Relaxed structures: amorphous In20Ge10As6Se64

A learned potential made each cell by melting and quenching, and DFT then relaxed it at 0 K.

A cell of the glass, with its volume free (6 As, 10 Ge, 20 In and 64 Se atoms), relaxed in r2SCAN+rVV10:
100
Lattice="14.3224 0 0 0 14.3224 0 0 0 14.3224" pbc="T T T"
Se 5.364 8.364 -0.001
Se 0.386 8.601 0.144
Se 6.739 5.013 0.208
Se 12.889 10.114 0.183
Ge 11.055 3.463 0.434
Se 10.287 5.758 0.712
Se 0.118 11.899 0.77
As 13.174 14.115 0.969
In 3.148 1.189 1.069
Se 3.452 12.792 1.242
In 9.151 0.206 1.524
In 4.408 5.608 1.504
Se 12.399 6.478 1.485
As 6.714 2.83 1.594
In 6.035 12.845 1.959
Se 11.271 13.084 2.033
In 7.91 6.021 2.35
Ge 9.873 9.901 2.398
Se 11.856 2.711 2.533
Se 4.468 3.168 2.568
Se 6.437 10.345 2.59
Se 0.825 4.232 3.117
Ge 12.844 4.798 3.166
Se 7.229 0.391 3.293
Se 1.818 6.35 3.386
Se 1.857 0.998 3.467
Se 12.234 9.873 3.548
Ge 2.546 13.132 3.523
Se 8.129 3.702 3.611
Se 5.623 6.843 3.554
Se 9.408 7.734 3.677
Se 3.114 9.203 3.982
Se 0.526 12.139 4.195
Se 9.031 11.326 4.306
Ge 5.04 10.477 4.487
Se 4.395 12.747 4.946
In 6.462 4.975 5.244
Se 12.099 5.311 5.329
In 12.098 7.879 5.266
As 11.184 11.251 5.372
Se 10.593 0.136 5.7
In 1.491 10.315 5.679
In 8.256 8.846 5.787
In 1.983 6.726 5.97
As 12.937 14.263 6.018
As 2.878 2.921 6.355
Se 6.082 10.003 6.53
Se 13.596 2.131 6.735
Se 0.022 8.415 6.698
Se 4.957 3.866 7.03
Se 7.806 6.414 7.035
Se 10.603 9.389 6.956
Se 1.412 4.561 7.378
Se 8.112 2.552 7.508
Se 4.055 7.346 7.502
Se 2.703 11.12 7.924
Se 12.833 12.794 7.948
Se 7.89 12.877 7.928
Se 4.657 0.085 7.957
In 9.659 0.46 8.125
As 2.73 1.417 8.406
In 9.07 4.71 8.641
Se 11.77 4.909 8.735
Ge 12.705 2.662 8.873
In 2.608 8.757 9.128
In 6.173 1.751 9.193
In 0.726 12.303 9.153
In 3.372 5.355 9.25
Se 7.296 9.51 9.677
Se 0.989 6.802 9.914
Se 11.235 1.26 10.023
Se 11.084 8.309 9.965
Ge 7.559 11.89 10.033
Se 3.756 2.775 10.139
Se 0.214 3.187 10.269
Se 13.631 10.564 10.699
Se 5.276 6.131 10.978
Ge 9.259 9.451 11
Se 7.865 1.193 11.134
Se 8.634 5.05 11.141
Se 9.621 11.806 11.222
Se 1.833 13.615 11.204
Se 5.554 12.483 11.272
In 11.172 5.021 11.383
Se 3.151 9.449 11.623
In 0.486 8.443 11.863
Se 11.991 7.5 11.999
In 0.292 1.357 12.077
Ge 4.135 7.424 12.514
In 14.277 12.286 12.483
Ge 6.483 14.264 12.55
Se 12.452 14.183 12.912
Se 12.659 3.707 13.066
Se 9.015 8.498 13.191
Se 5.155 1.596 13.597
Se 7.083 9.785 13.616
Se 2.634 6.241 13.977
Se 9.239 2.159 14.121
Se 7.733 12.946 14.166
Se 1.107 2.28 14.296

A cell of the glass, with its volume free (6 As, 10 Ge, 20 In and 64 Se atoms), relaxed in r2SCAN+rVV10:
100
Lattice="14.073 0 0 0 14.073 0 0 0 14.073" pbc="T T T"
Se 11.311 5.374 0.099
Se 6.124 0.873 0.206
Se 7.848 3.754 0.177
Ge 2.78 1.472 0.251
Ge 9.966 7.282 0.498
Se 1.36 3.36 0.905
Se 2.081 13.417 0.928
Ge 6.884 5.775 0.992
Se 10.875 9.382 1.057
Ge 5.374 11.184 1.251
Se 4.687 2.291 1.424
Se 3.425 9.686 1.462
Se 8.995 12.798 1.539
Se 7.039 9.525 1.732
Se 11.634 1.742 1.816
In 9.929 3.709 1.939
Ge 7.121 0.045 2.201
Se 4.869 5.759 2.177
Se 8.559 6.779 2.365
Se 12.462 12.434 2.739
In 4.981 8.224 3.091
Se 0.009 8.967 3.097
Se 5.376 12.706 3.131
Se 14.027 5.059 3.38
In 8.6 10.912 3.396
In 10.275 0.133 3.604
Se 1.059 1.442 3.559
Se 7.996 1.746 3.571
As 12.113 6.41 3.993
Ge 12.397 10.422 3.982
In 12.764 2.802 4.095
Se 10.539 4.494 4.42
Se 10.381 9.238 4.37
Se 2.681 11.015 4.403
Se 2.754 7.199 4.626
In 13.777 13.474 4.878
Se 4.001 2.913 5.216
As 1.31 9.097 5.157
Se 5.82 9.14 5.433
Se 8.764 12.59 5.39
Se 6.773 5.54 5.648
Se 11.777 0.902 5.696
Ge 1.911 1.95 5.767
In 0.934 5.557 5.974
Se 13.096 11.123 6.178
Se 12.753 6.904 6.273
Ge 4.136 10.675 6.275
Se 2.019 13.665 6.307
Se 8.423 7.027 6.597
Se 0.213 3.182 6.844
In 4.837 6.913 6.79
In 10.526 11.432 6.947
Se 6.816 1.545 7.202
As 5.042 3.265 7.441
Se 5.866 11.8 7.471
Se 10.121 3.091 7.784
Se 2.896 5.459 7.85
Se 2.605 9.9 7.876
Se 10.304 9.115 8.077
In 8.991 5.439 8.508
Se 3.551 1.987 8.783
In 1.552 12.562 8.815
Se 10.328 13.321 8.824
In 5.249 14.066 8.843
Se 13.988 0.65 9.144
Se 5.431 7.751 9.308
Se 8.352 9.613 9.276
In 8.245 2.062 9.481
Se 0.304 7.402 9.466
As 11.679 3.431 9.639
Se 13.592 11.037 9.691
In 4.778 10.358 9.757
In 2.881 7.194 9.971
Se 11.093 5.741 10.148
Se 7.303 4.456 10.295
Se 3.582 12.692 10.416
In 8.711 11.9 10.486
In 12.317 13.205 10.661
Se 7.147 0.05 10.783
As 14.04 9.01 11.164
Se 0.105 4.251 11.338
In 0.784 1.711 11.361
Se 10.423 2.3 11.384
Se 11.6 8.663 11.419
Se 2.825 9.468 11.549
Se 6.598 10.476 11.87
Se 3.278 1.763 12.061
In 9.381 4.733 12.119
Se 3.638 5.54 12.282
Se 8.658 7.494 12.488
Se 10.459 12.244 12.506
Ge 1.11 12.617 12.788
Se 13.296 0.267 12.896
As 1.455 4.899 13.134
Se 6.419 7.105 13.147
Ge 11.717 10.305 13.089
Se 5.658 12.229 13.199
In 3.104 7.905 13.557
Se 13.883 10.727 13.898
Se 0.674 6.937 13.999

A cell of the glass, with its volume free (6 As, 10 Ge, 20 In and 64 Se atoms), relaxed in r2SCAN+rVV10:
100
Lattice="14.0931 0 0 0 14.0931 0 0 0 14.0931" pbc="T T T"
In 10.274 2.566 0.303
In 7.617 5.821 0.346
Se 4.1 6.409 0.346
Se 6.533 3.362 0.473
Se 12.889 2.744 0.718
Ge 4.245 4.089 0.834
In 12.529 5.583 0.948
Se 2.031 9.236 0.972
As 12.928 11.921 1.152
Se 7.521 13.639 1.232
Se 1.864 13.221 1.335
Se 10.562 11.387 1.405
In 4.959 13.027 1.502
Se 12.251 8.154 1.585
Ge 0.331 8.473 2.43
As 9.568 8.824 2.541
Ge 3.415 6.491 2.665
In 6.943 2.027 2.772
Se 9.608 2.106 2.805
Se 4.422 1.119 2.895
Se 8.235 6.535 2.881
Se 7.533 10.132 2.901
In 2.243 11.036 2.851
Se 12.613 13.608 2.855
As 12.716 2.55 3.135
Ge 0.819 0.1 3.237
Se 3.88 4.232 3.165
Se 1.157 6.417 3.301
Se 1.01 2.452 3.438
Se 4.92 7.97 3.617
Se 4.745 11.423 3.642
Se 12.357 4.913 3.657
In 9.724 4.6 3.881
Se 0.153 10.166 4.067
Se 7.091 4.013 4.741
Se 10.201 9.182 4.834
Se 7.131 0.198 5.109
As 8.256 10.642 5.123
In 4.178 13.555 5.068
Se 1.584 13.138 5.229
Ge 6.614 2.285 6.25
Se 4.199 2.384 6.16
In 4.877 7.975 6.189
Se 13.216 7.819 6.283
Se 11.883 12.768 6.291
Se 9.634 5.785 6.427
Se 10.814 2.017 6.464
In 9.383 13.782 6.514
Se 1.882 5.183 6.629
Se 6.632 9.881 6.694
Se 2.728 9.057 7.304
Se 0.32 1.822 7.428
Ge 1.15 7.319 7.543
Ge 12.427 0.637 7.63
Ge 3.832 4.275 7.645
Ge 11.622 6.596 7.582
Se 5.586 5.904 7.798
Se 4.328 13.681 7.935
In 9.553 3.706 8.065
In 1.721 13.987 8.423
Se 7.321 2.369 8.454
Se 12.836 4.76 8.462
Se 9.322 10.873 8.637
Se 8.397 13.049 8.748
Se 0.408 11.676 8.752
In 11.784 11.66 8.874
Se 10.571 8.041 9.107
Se 4.495 11.685 9.274
Se 3.768 3.225 9.752
Se 11.861 0.086 9.876
Se 0.548 7.523 9.854
Se 6.765 8.775 9.896
As 1.92 9.51 10.241
Se 2.712 5.223 10.442
In 4.986 6.805 10.447
Se 9.9 4.328 10.563
In 8.695 6.994 10.692
As 12.235 5.046 10.793
Se 1.922 0.39 11.106
Se 12.268 9.835 11.2
In 0.002 12.722 11.274
Se 13.312 2.998 11.42
In 4.197 13.152 11.444
Se 6.819 5.406 11.753
Se 3.554 8.574 11.842
Se 5.882 0.952 11.853
Se 8.14 11.897 11.883
In 6.124 9.938 12.179
Se 0.342 10.173 12.242
Se 9.483 1.216 12.365
In 1.232 4.238 12.599
Se 9.58 8.433 12.854
In 10.519 11.16 12.87
Ge 7.647 13.992 12.985
Se 12.337 13.259 13.207
Se 0.286 6.415 13.438
Se 4.309 11.5 13.505
Se 2.924 2.608 13.689
Se 10.152 5.113 13.813
Se 7.552 8.578 14.051

A cell of the glass, with its volume free (6 As, 10 Ge, 20 In and 64 Se atoms), relaxed in r2SCAN+rVV10:
100
Lattice="14.3083 0 0 0 14.3083 0 0 0 14.3083" pbc="T T T"
Se 11.033 3.303 0.221
Se 0.815 6.972 0.267
In 13.668 4.761 0.364
Se 13.742 10.521 0.394
Se 2.8 12.119 0.491
Ge 6.531 0.136 0.813
Se 6.656 8.681 0.876
Se 4.992 1.85 1.093
Se 11.144 5.729 1.105
In 11.266 10.658 1.206
Se 8.859 0.525 1.525
In 4.217 7.848 1.671
In 0.025 12.764 1.733
As 9.313 2.945 1.865
Se 6.248 12.441 2.013
Se 1.481 0.631 2.221
As 6.487 4.613 2.292
In 1.882 3.285 2.366
Se 10.93 8.361 2.44
Se 11.659 12.984 2.426
Se 2.472 9.447 2.74
Se 4.217 5.508 2.808
Se 7.99 6.457 2.925
As 12.756 1.968 2.987
Se 13.805 4.218 3.077
Se 12.952 8.676 3.624
In 4.924 1.672 3.733
Se 10.583 2.678 3.84
Se 6.944 3.237 4.199
Se 0.672 12.103 4.312
Se 4.35 13.571 4.511
Se 2.851 2.924 4.74
In 1.724 0.293 4.852
Ge 2.652 8.723 4.976
In 12.51 12.91 4.956
Ge 8.942 6.372 5.069
Se 4.998 9.114 5.094
Se 13.358 1.183 5.228
Se 9.676 13.914 5.414
Se 11.111 5.65 5.639
Se 1.896 6.554 5.591
Se 9.149 8.674 5.727
In 11.872 8.386 5.996
Se 7.09 11.746 6.059
Se 7.439 5.46 6.7
Se 1.504 9.95 6.655
Se 11.952 11.13 6.848
In 5.113 13.797 6.993
In 9.474 11.804 7.198
Ge 9.13 0.84 7.319
Se 6.81 1.57 7.32
Se 5.337 8.573 7.358
Se 10.859 2.402 7.511
Ge 1.07 7.764 7.508
Se 2.439 0.299 7.562
Se 0.221 3.48 7.682
In 9.676 4.615 7.847
Se 4.081 3.987 7.995
Ge 6.328 10.719 8.014
In 8.011 7.776 8.085
Se 13.149 7.545 8.157
Ge 2.276 2.535 8.426
Se 13.366 0.055 8.995
Se 4.905 12.215 9.059
Se 8.335 10.167 9.227
Se 9.204 13.65 9.234
Se 2.465 7.241 9.398
Se 10.123 6.6 9.528
In 5.761 2.936 9.625
As 13.614 2.425 9.66
Se 6.284 6.836 10.001
Se 8.256 3.488 10.21
Ge 11.456 13.786 10.248
Se 1.521 2.272 10.678
Se 0.818 6.105 10.702
Ge 8.215 5.784 10.772
Se 11.703 11.525 10.765
Se 1.072 10.092 11.156
Se 3.012 13.348 11.344
Se 4.607 2.223 11.842
Se 5.774 10.344 11.906
Se 11.052 0.979 12.037
Se 12.579 4.793 12.14
In 14.197 8.025 12.347
In 13.761 11.804 12.339
Se 4.851 4.514 12.397
Se 11.627 8.509 12.5
In 3.197 10.998 12.464
In 2.408 5.394 12.825
As 6.037 8.085 12.845
Se 6.781 13.883 12.809
Ge 11.042 6.326 13.048
Se 8.666 6.085 13.061
Se 3.67 7.876 13.329
In 9.379 13.855 13.346
Se 14.202 14.136 13.351
As 2.362 14.144 13.507
Se 9.516 11.224 13.584
Se 1.48 3.231 14.065
In 6.918 11.263 14.16

A cell of the glass, with its volume free (6 As, 10 Ge, 20 In and 64 Se atoms), relaxed in r2SCAN+rVV10:
100
Lattice="14.1618 0 0 0 14.1618 0 0 0 14.1618" pbc="T T T"
Se 5.207 4.559 0.286
Se 9.477 3.551 0.443
Se 4.877 13.134 0.482
Se 1.973 1.488 0.625
In 4.24 10.609 0.582
Ge 13.821 5.677 0.95
Se 12.182 0.888 1.04
Ge 8.075 1.744 1.07
Ge 3.103 5.254 1.225
Se 3.124 7.647 1.332
Se 8.967 13.81 1.574
Se 8.088 6.833 2.005
Se 13.14 3.748 2.253
Se 14.073 7.558 2.399
Ge 1.036 2.532 2.497
Se 2.389 10.595 2.494
In 6.522 4.782 2.602
As 12.929 13.574 2.75
Se 11.829 7.415 3.091
Se 7.282 2.432 3.194
Se 2.735 4.075 3.271
Se 5.646 9.741 3.458
Se 8.905 10.821 3.474
As 3.56 8.511 3.587
Se 5.083 14.061 3.621
In 7.604 13.073 3.684
Ge 6.968 7.808 3.889
Se 0.717 0.611 4.012
In 2.821 12.769 4.02
Se 11.209 0.166 4.213
Se 5.231 6.232 4.375
Se 13.41 10.904 4.511
Se 9.79 4.45 4.985
In 12.019 5.842 5.126
Se 8.595 7.895 5.652
Ge 8.777 10.286 5.748
Se 14.001 4.183 5.817
In 11.989 12.521 5.929
In 5.672 0.929 5.99
Se 8.236 14.145 5.985
Se 1.707 7.487 6.077
Se 2.976 1.672 6.323
Se 2.627 11.78 6.339
Se 9.895 2.632 6.442
Se 6.024 3.534 6.445
In 13.907 9.261 6.397
Se 6.722 11.143 6.655
In 12.479 2.571 7.225
Se 12.113 7.491 7.233
Se 10.42 10.945 7.339
In 1.692 13.888 7.456
Se 13.166 0.078 7.714
Se 5.386 7.308 7.721
In 0.059 5.973 7.838
Ge 6.196 9.474 8.243
In 7.923 3.514 8.315
In 2.777 8.447 8.303
In 4.256 2.871 8.462
Se 9.122 5.869 8.542
Se 5.399 0.35 8.66
Se 0.616 10.291 8.662
Se 8.893 13.261 8.942
Se 4.25 10.495 9.123
Se 1.794 3.28 9.381
Se 12.633 4.153 9.395
Se 7.551 0.97 9.514
Se 1.596 6.647 9.888
Se 7.766 9.192 9.989
In 6.784 6.591 10.061
Se 1.667 13.376 10.055
Se 6.022 3.959 10.208
Se 12.001 11.812 10.244
As 10.643 5.194 10.36
As 11.042 13.948 10.386
In 14.054 8.608 10.486
Se 11.503 8.081 10.67
Ge 1.641 1.472 10.845
Se 9.69 2.968 10.926
Se 6.202 12.454 11.236
In 5.479 9.802 11.571
Se 4.711 7.236 11.677
Se 13.672 1.829 11.892
In 3.735 13.062 11.95
Se 3.623 1.513 12.091
Se 8.495 6.277 12.366
Se 2.973 10.575 12.438
As 8.142 3.852 12.584
Se 10.257 13.856 12.63
In 11.882 11.747 12.888
Ge 12.056 8.2 13.003
Se 0.11 9.004 13.033
Se 6.782 1.291 13.234
As 7.026 13.021 13.515
Se 1.483 5.083 13.687
Se 11.904 5.898 13.73
Se 0.174 12.4 13.706
Ge 14.118 0.553 13.84
In 6.306 7.023 13.801
Se 6.607 9.637 14.068
Se 10.703 9.771 14.128

A cell of the glass, with its volume free (6 As, 10 Ge, 20 In and 64 Se atoms), relaxed in r2SCAN+rVV10:
100
Lattice="14.2671 0 0 0 14.2671 0 0 0 14.2671" pbc="T T T"
As 9.744 7.943 0.023
Se 13.352 10.541 0.001
Se 11.438 4.511 0.259
Ge 3.114 10.544 0.32
Se 5.137 0.199 0.359
In 13.57 2.468 0.491
In 0.416 13.141 0.482
Se 0.686 4.894 0.58
Se 1.693 8.678 0.562
Se 1.695 1.254 0.712
In 7.573 0.508 1.214
In 3.579 7.033 1.442
Se 5.087 4.495 1.461
Se 10.111 1.311 1.585
Se 12.558 7.594 2.042
Se 8.706 8.848 2.016
In 7.069 6.325 2.071
As 13.092 10.184 2.353
Se 10.914 11.316 2.389
In 4.828 13.105 2.494
Se 3.106 11.22 2.578
Se 1.693 5.368 2.666
Se 7.418 12.456 2.775
In 11.833 13.918 2.821
Se 5.326 8.002 3.047
Se 13.043 2.228 3.108
Se 0.004 12.872 3.121
In 1.152 1.068 3.295
Se 7.219 2.102 3.399
Se 8.942 5.252 3.497
In 10.331 7.39 3.569
Ge 14.19 6.755 3.675
As 9.525 2.249 3.766
Se 3.733 0.77 4.075
Se 0.727 8.603 4.857
Ge 8.137 13.122 4.945
Se 10.223 0.087 4.987
Se 13.197 5.25 5.197
Se 10.991 8.634 5.83
Se 1.304 2.017 6.034
Se 8.587 11.116 6.024
Se 3.039 5.513 6.069
Se 3.977 7.679 6.097
Se 4.383 10.983 6.115
Se 6.541 0.011 6.255
Se 6.366 4.237 6.258
As 3.109 0.489 6.411
In 13.382 7.432 6.591
Se 0.952 13.212 6.567
Se 7.243 8.065 7.021
Se 10.039 5.228 7.188
Ge 9.522 7.507 7.396
In 6.504 11.923 7.391
Se 8.898 1.889 7.685
Se 0.712 11.125 7.72
As 4.629 4.885 7.803
Ge 8.063 4.107 7.906
Ge 3.065 10.56 7.968
In 14.116 0.898 8.164
Se 2.94 8.216 8.234
Se 11.742 13.864 8.292
Se 12.817 3.191 8.411
Se 3.661 2.78 8.461
Ge 10.981 1.802 8.778
Se 13.034 8.254 8.968
Ge 7.476 8.83 9.285
Se 9.781 8.373 9.586
Se 1.503 5.453 9.842
Se 7.306 11.191 9.806
Se 3.618 11.936 9.82
Se 7.186 4.6 10.047
Se 6.327 0.131 10.289
In 5.512 2.554 10.303
Ge 0.343 7.37 10.489
Se 0.764 0.114 10.551
Se 5.772 7.876 10.576
In 0.82 11.584 10.737
Se 10.597 5.114 10.917
Se 1.875 9.122 10.977
Se 12.441 11.297 11.147
In 12.469 13.864 11.05
Se 10.715 1.59 11.202
In 5.134 10.31 11.276
In 8.349 0.52 11.785
Se 13.956 3.236 12.147
In 1.972 4.768 12.345
Ge 12.393 5.063 12.405
Se 3.937 2.934 12.505
Se 13.479 7.171 12.569
Se 9.455 9.673 12.76
In 9.257 4.372 13.018
Se 3.847 6.602 13.052
Se 2.26 12.265 13.117
Se 7.53 2.505 13.359
As 5.386 4.703 13.371
Se 8.62 12.872 13.514
Se 7.813 6.559 13.664
In 10.992 11.671 13.832
Se 5.338 10.26 13.857
Se 12.456 14.22 13.869
